Relaxed structures from a DFT study of the aqueous cleavage of the Si-N bond of Si(OSiH3)3-NHSiH3 (a cluster model of silicon oxynitride) by HF with H3O⁺; 3 further explicit waters, its parts already together

They can include metastable forms and fragments. Learned potentials proposed many of the starting structures.

The reactants' complex (1 F, 23 H, 1 N, 7 O and 5 Si atoms, charge +1, singlet), relaxed in B3LYP-D4 in a continuum of water:
37
pbc="F F F"
Si 1.013 -1.398 -2.75
O 1.18 -0.905 -1.173
Si 1.448 0.272 -0.118
O 1.916 -0.289 1.304
Si 2.058 -1.431 2.492
O 2.427 1.412 -0.668
Si 3.691 2.057 -1.52
N -0.115 1.117 0.167
Si -0.078 2.875 0.673
F -1.552 0.579 -2.078
O -2.812 -1.192 -1.174
O -1.51 -0.467 1.972
O -4.065 -0.104 1.004
O -1.198 -2.683 0.36
H 1.05 -0.221 -3.645
H -0.264 -2.128 -2.879
H 2.146 -2.302 -3.055
H 1.12 -1.09 3.584
H 1.733 -2.761 1.93
H 3.453 -1.403 2.984
H 3.968 1.196 -2.692
H 4.875 2.121 -0.635
H 3.293 3.414 -1.953
H -0.699 1.019 -0.705
H 0.923 2.975 1.751
H 0.292 3.648 -0.524
H -1.442 3.18 1.144
H -2.149 -0.26 -1.669
H -0.651 0.564 0.894
H -3.361 -0.802 -0.447
H -2.18 -1.808 -0.702
H -2.466 -0.306 1.792
H -1.384 -0.362 2.927
H -4.376 0.812 0.92
H -4.812 -0.594 1.382
H -0.282 -2.745 0.05
H -1.186 -1.989 1.059

The products' complex (1 F, 23 H, 1 N, 7 O and 5 Si atoms, charge +1, singlet), relaxed in B3LYP-D4 in a continuum of water:
37
pbc="F F F"
Si -0.883 2.627 2.239
O 0.083 1.852 1.123
Si 0.778 1.946 -0.332
O 2.268 1.375 -0.298
Si 3.777 1.172 0.355
O -0.063 1.15 -1.461
Si -1.418 1.249 -2.435
N -1.754 -1.953 0.924
Si -3.098 -0.727 0.956
F 0.807 3.496 -0.75
O -1.074 -2.761 -1.661
O 2.416 -2.049 0.363
O 1.27 -1.366 -2.059
O 0.571 -0.962 2.054
H -1.419 1.579 3.132
H -0.057 3.592 2.997
H -1.979 3.326 1.532
H 3.647 0.654 1.734
H 4.461 2.486 0.371
H 4.515 0.223 -0.502
H -2.297 2.324 -1.924
H -0.972 1.546 -3.813
H -2.101 -0.06 -2.38
H -2.002 -2.817 1.425
H -2.52 0.515 0.417
H -3.502 -0.586 2.366
H -4.176 -1.26 0.103
H 2.394 -3.015 0.435
H -0.867 -1.584 1.375
H -1.729 -2.412 -2.284
H -1.497 -2.243 -0.06
H 0.99 -0.436 -1.963
H 2.067 -1.851 -0.538
H -0.236 -2.292 -1.886
H 1.784 -1.403 -2.88
H 1.276 -1.326 1.459
H 0.543 -0.009 1.866

An intermediate (1 F, 23 H, 1 N, 7 O and 5 Si atoms, charge +1, singlet), relaxed in B3LYP-D4 in a continuum of water:
37
pbc="F F F"
Si -0.374 2.84 -0.171
O -0.086 1.23 -0.502
Si -1.026 -0.107 -0.18
O -2.268 -0.495 -1.195
Si -3.879 -0.153 -1.319
O -0.6 -1.122 1.07
Si -1.186 -1.203 2.629
N 0.117 -1.166 -1.376
Si -0.093 -0.844 -3.149
F -2.059 0.808 0.846
O 2.038 1.471 2.545
O 3.158 -0.153 0.879
O 1.922 -2.392 1.027
O 2.49 0.784 -1.422
H -1.66 3.266 -0.768
H 0.742 3.573 -0.81
H -0.367 3.101 1.284
H -4.366 -0.835 -2.541
H -4.615 -0.666 -0.14
H -4.097 1.307 -1.448
H -2.65 -1.41 2.636
H -0.512 -2.37 3.243
H -0.828 0.021 3.383
H 1.104 -1.074 -1.113
H 1.186 -1.194 -3.803
H -1.176 -1.721 -3.627
H -0.402 0.584 -3.334
H 1.099 1.289 2.71
H 2.712 0.468 1.555
H 2.454 1.47 3.422
H -0.106 -2.153 -1.197
H 2.079 -2.878 1.853
H 2.957 0.224 -0.052
H 2.699 -1.071 0.952
H 0.987 -2.096 1.066
H 3.004 1.533 -1.76
H 1.602 1.138 -1.194
